Relaxed structures from a DFT study of the etch step F2(g) → F (near the surface, with no covalent bond to it) + F (on 1 B) (F2 breaking its F-F bond) on monolayer h-BN

They can include metastable forms, forms that only their symmetry keeps from distorting, and reference structures, such as a clean host or a free molecule. Many lattices were held, and may come from another functional. Learned potentials proposed many of the starting structures, and made any amorphous part.

A slab (25 B, 2 F and 25 N atoms), relaxed in r2SCAN+rVV10 with the first atom held:
52
Lattice="12.5026 0 0 -6.2513 10.8276 0 0 0 17.5" pbc="T T F"
B 0 1.444 6.028
N 1.25 0.721 6.036
N 3.75 0.721 6.045
N 6.251 0.721 6.048
N 8.752 0.721 6.043
N 11.252 0.721 6.034
B 2.5 1.443 6.039
B 5.001 1.443 6.046
B 7.501 1.443 6.045
B 10.001 1.443 6.035
N 0 2.887 6.016
N 2.5 2.886 6.036
N 5.001 2.886 6.044
N 7.501 2.886 6.042
N 10.002 2.887 6.027
B -1.25 3.608 6.023
B 1.25 3.608 6.028
B 3.75 3.608 6.04
B 6.251 3.608 6.043
B 8.752 3.608 6.036
N -1.251 5.052 6.03
N 1.25 5.052 6.035
N 3.75 5.052 6.039
N 6.251 5.052 6.041
N 8.751 5.052 6.039
B -2.501 5.774 6.038
B 0 5.773 6.036
B 2.5 5.774 6.039
B 5.001 5.773 6.04
B 7.501 5.773 6.041
N -2.501 7.217 6.045
N 0 7.217 6.045
N 2.5 7.217 6.042
N 5.001 7.217 6.04
N 7.501 7.217 6.043
B -3.751 7.939 6.045
B -1.251 7.939 6.046
B 1.25 7.939 6.045
B 3.75 7.939 6.041
B 6.251 7.939 6.041
N -3.751 9.383 6.045
N -1.251 9.383 6.049
N 1.25 9.383 6.048
N 3.75 9.383 6.041
N 6.251 9.383 6.04
B -5.001 10.105 6.041
B -2.501 10.105 6.047
B -0.001 10.105 6.049
B 2.5 10.105 6.044
B 5.001 10.105 6.038
F -1.112 2.128 8.893
F -1.022 3.519 9.056

A slab (25 B, 2 F and 25 N atoms), relaxed in r2SCAN+rVV10 with the first atom held:
52
Lattice="12.5026 0 0 -6.2513 10.8276 0 0 0 17.5" pbc="T T F"
B 0 1.444 6.028
N 1.25 0.724 6.03
N 3.75 0.724 6.035
N 6.251 0.724 6.037
N 8.751 0.724 6.033
N 11.252 0.724 6.029
B 2.5 1.446 6.033
B 5.001 1.446 6.038
B 7.501 1.446 6.037
B 10.001 1.444 6.031
N -0.001 2.889 6.022
N 2.499 2.89 6.031
N 5.001 2.89 6.036
N 7.502 2.89 6.034
N 10.002 2.889 6.025
B -1.251 3.597 6.033
B 1.251 3.612 6.028
B 3.751 3.612 6.034
B 6.251 3.612 6.035
B 8.751 3.612 6.031
N -1.251 5.056 6.039
N 1.251 5.056 6.021
N 3.751 5.055 6.03
N 6.251 5.056 6.031
N 8.751 5.056 6.023
B -2.513 5.785 6.032
B 0.012 5.785 6.032
B 2.503 5.778 6.028
B 5.001 5.778 6.032
B 7.499 5.778 6.029
N -2.502 7.221 6.021
N 0.001 7.221 6.022
N 2.501 7.221 6.029
N 5.001 7.221 6.031
N 7.501 7.221 6.028
B -3.753 7.944 6.028
B -1.251 7.943 6.029
B 1.252 7.944 6.029
B 3.751 7.943 6.032
B 6.25 7.943 6.031
N -3.752 9.387 6.03
N -1.251 9.385 6.032
N 1.25 9.387 6.033
N 3.751 9.386 6.032
N 6.251 9.386 6.031
B -5.002 10.108 6.031
B -2.501 10.108 6.034
B 0 10.108 6.036
B 2.5 10.108 6.034
B 5.001 10.108 6.032
F -1.241 5.095 8.228
F -1.231 5.137 9.749

A slab (25 B, 2 F and 25 N atoms), relaxed in r2SCAN+rVV10 with the first atom held:
52
Lattice="12.5026 0 0 -6.2513 10.8276 0 0 0 17.5" pbc="T T F"
B 0 1.444 6.028
N 3.679 0.666 5.735
N 6.176 0.666 5.734
B 4.928 1.39 5.73
N 4.928 2.831 5.737
N -1.324 9.332 5.73
B -2.571 10.052 5.744
B -0.077 10.052 5.743
B 2.439 1.394 5.792
B 7.416 1.394 5.791
N 2.43 2.83 5.798
N 7.425 2.83 5.798
B 3.678 3.553 5.767
B 6.177 3.553 5.767
N 3.677 4.995 5.78
N 6.178 4.995 5.78
B 2.419 5.711 5.812
B 4.928 5.709 5.78
B 7.436 5.71 5.813
N -2.575 7.167 5.771
N -0.073 7.167 5.77
N 2.426 7.16 5.787
N 4.928 7.159 5.794
N 7.429 7.16 5.788
B -3.819 7.879 5.776
B -1.324 7.883 5.757
B 1.172 7.879 5.774
B 3.673 7.865 5.803
B 6.183 7.865 5.804
N -3.827 9.331 5.773
N 1.18 9.331 5.771
B -5.064 10.05 5.833
B 2.416 10.05 5.832
N 1.183 0.664 5.858
N 8.672 0.664 5.856
B 1.177 3.556 5.905
B 8.678 3.556 5.906
N 1.177 4.997 5.877
N 8.678 4.997 5.878
B -2.555 5.714 5.874
B -0.092 5.714 5.874
N 3.678 9.323 5.851
N 6.177 9.323 5.852
B 4.928 9.975 5.947
B 9.855 1.444 6.028
N -0.053 2.825 6.042
N 9.908 2.825 6.043
N -1.324 5.016 5.966
N 11.179 0.658 6.263
B -1.324 3.587 6.486
F 11.179 0.526 7.751
F -1.323 3.611 7.909

A slab (25 B, 2 F and 25 N atoms), relaxed in r2SCAN+rVV10 with the first atom held:
52
Lattice="12.5026 0 0 -6.2513 10.8276 0 0 0 17.5" pbc="T T F"
B 0 1.444 6.028
N 1.249 0.722 6.03
N 3.75 0.722 6.022
N 6.251 0.722 6.022
N 8.751 0.722 6.022
N 11.252 0.722 6.028
B 2.5 1.444 6.026
B 5 1.444 6.023
B 7.501 1.444 6.022
B 10.001 1.444 6.023
N -0.001 2.887 6.021
N 2.5 2.887 6.025
N 5.001 2.888 6.022
N 7.501 2.888 6.02
N 10.001 2.888 6.019
B -1.251 3.609 6.023
B 1.249 3.609 6.026
B 3.75 3.61 6.024
B 6.25 3.61 6.022
B 8.751 3.609 6.022
N -1.251 5.054 6.027
N 1.249 5.053 6.03
N 3.75 5.053 6.022
N 6.251 5.054 6.021
N 8.752 5.053 6.026
B -2.501 5.775 6.024
B 0 5.775 6.025
B 2.5 5.775 6.025
B 5 5.775 6.022
B 7.501 5.775 6.024
N -2.501 7.219 6.021
N 0 7.219 6.02
N 2.5 7.218 6.022
N 5 7.219 6.021
N 7.501 7.219 6.023
B -3.752 7.941 6.023
B -1.25 7.941 6.021
B 1.25 7.94 6.022
B 3.75 7.94 6.022
B 6.25 7.941 6.024
N -3.752 9.384 6.024
N -1.251 9.384 6.021
N 1.25 9.384 6.022
N 3.75 9.384 6.022
N 6.25 9.384 6.025
B -5.002 10.105 6.027
B -2.501 10.106 6.023
B -0.001 10.106 6.022
B 2.5 10.106 6.023
B 5 10.106 6.025
F -1.227 2.148 8.978
F -1.205 3.551 8.99

A slab (25 B, 2 F and 25 N atoms), relaxed in r2SCAN+rVV10 with the first atom held:
52
Lattice="12.5026 0 0 -6.2513 10.8276 0 0 0 17.5" pbc="T T F"
B 0 1.444 6.028
N 1.25 0.724 6.029
N 3.75 0.724 6.023
N 6.251 0.724 6.018
N 8.752 0.723 6.019
N 11.252 0.724 6.03
B 2.5 1.445 6.026
B 5.001 1.446 6.021
B 7.501 1.445 6.018
B 10.002 1.443 6.022
N -0.001 2.889 6.018
N 2.499 2.89 6.02
N 5.001 2.89 6.017
N 7.502 2.89 6.012
N 10.002 2.888 6.012
B -1.251 3.597 6.026
B 1.251 3.611 6.019
B 3.751 3.612 6.019
B 6.251 3.611 6.015
B 8.751 3.611 6.013
N -1.251 5.055 6.032
N 1.251 5.056 6.008
N 3.751 5.055 6.015
N 6.25 5.055 6.013
N 8.75 5.056 6.005
B -2.514 5.784 6.019
B 0.012 5.784 6.02
B 2.503 5.778 6.014
B 5.001 5.777 6.017
B 7.498 5.778 6.013
N -2.502 7.221 6.006
N 0.001 7.22 6.006
N 2.501 7.221 6.016
N 5.001 7.221 6.021
N 7.501 7.221 6.017
B -3.753 7.944 6.018
B -1.25 7.943 6.014
B 1.252 7.944 6.015
B 3.751 7.943 6.023
B 6.25 7.943 6.024
N -3.751 9.386 6.023
N -1.25 9.385 6.018
N 1.25 9.386 6.018
N 3.751 9.386 6.025
N 6.251 9.386 6.029
B -5.002 10.108 6.029
B -2.501 10.108 6.023
B 0 10.108 6.019
B 2.501 10.107 6.023
B 5.001 10.107 6.03
F -1.25 5.026 8.229
F -1.249 4.995 9.749

A slab (25 B, 2 F and 25 N atoms), relaxed in r2SCAN+rVV10 with the first atom held:
52
Lattice="12.5026 0 0 -6.2513 10.8276 0 0 0 17.5" pbc="T T F"
B 0 1.444 6.028
N 1.245 0.711 5.943
N 3.742 0.71 5.926
N 6.243 0.71 5.926
N 8.74 0.712 5.941
B 4.993 1.435 5.934
N 4.992 2.878 5.945
N -2.512 7.208 5.925
N -0.005 7.207 5.925
N 2.493 7.209 5.948
B -3.762 7.932 5.931
B -1.259 7.93 5.917
B 1.245 7.932 5.93
B 3.742 7.932 5.943
B 6.242 7.932 5.944
N -3.76 9.374 5.917
N -1.259 9.37 5.901
N 1.243 9.374 5.915
N 3.743 9.376 5.934
N 6.242 9.376 5.935
B -5.008 10.1 5.931
B -2.511 10.096 5.913
B -0.007 10.096 5.912
B 2.49 10.101 5.929
N 11.243 0.718 5.985
B 2.491 1.43 5.955
B 7.494 1.431 5.954
B 9.984 1.448 6.029
N 2.494 2.877 5.976
N 7.491 2.877 5.977
B 3.745 3.602 5.964
B 6.241 3.602 5.964
N 1.245 5.044 6.019
N 3.743 5.044 5.972
N 6.242 5.044 5.973
N 8.74 5.045 6.024
B -2.516 5.764 5.997
B -0.002 5.764 5.996
B 2.491 5.764 5.981
B 4.993 5.767 5.966
B 7.494 5.764 5.984
N 4.992 7.211 5.951
N 7.492 7.21 5.95
B 4.992 10.098 5.952
N 0.007 2.869 6.136
N 9.977 2.87 6.142
B 1.242 3.594 6.052
B 8.744 3.594 6.056
N -1.259 5.053 6.067
B -1.259 3.601 6.54
F -1.25 3.737 8.005
F 11.277 1.823 8.73

A slab (25 B, 2 F and 25 N atoms), relaxed in r2SCAN+rVV10 with the first atom held:
52
Lattice="12.5026 0 0 -6.2513 10.8276 0 0 0 17.5" pbc="T T F"
B 0 1.444 6.028
N 1.25 0.721 6.034
N 3.75 0.722 6.037
N 6.251 0.722 6.036
N 8.752 0.722 6.032
N 11.252 0.722 6.028
B 2.5 1.443 6.035
B 5.001 1.443 6.036
B 7.501 1.443 6.033
B 10.002 1.444 6.024
N 0 2.887 6.022
N 2.5 2.887 6.035
N 5.001 2.887 6.037
N 7.501 2.887 6.033
N 10.002 2.887 6.013
B -1.251 3.608 6.02
B 1.25 3.609 6.031
B 3.75 3.609 6.036
B 6.251 3.609 6.035
B 8.752 3.608 6.026
N -1.251 5.053 6.028
N 1.25 5.053 6.035
N 3.75 5.053 6.037
N 6.251 5.052 6.036
N 8.752 5.052 6.033
B -2.501 5.775 6.033
B 0 5.775 6.034
B 2.5 5.775 6.037
B 5.001 5.774 6.037
B 7.501 5.774 6.036
N -2.501 7.218 6.037
N 0 7.218 6.037
N 2.5 7.218 6.037
N 5.001 7.218 6.037
N 7.501 7.218 6.037
B -3.751 7.94 6.037
B -1.251 7.94 6.037
B 1.25 7.94 6.037
B 3.751 7.94 6.037
B 6.251 7.94 6.037
N -3.751 9.384 6.037
N -1.251 9.384 6.037
N 1.25 9.384 6.037
N 3.751 9.384 6.036
N 6.251 9.384 6.036
B -5.001 10.106 6.036
B -2.501 10.106 6.037
B 0 10.106 6.037
B 2.5 10.106 6.035
B 5.001 10.106 6.033
F -1.304 3.741 8.863
F 11.11 2.37 9.152
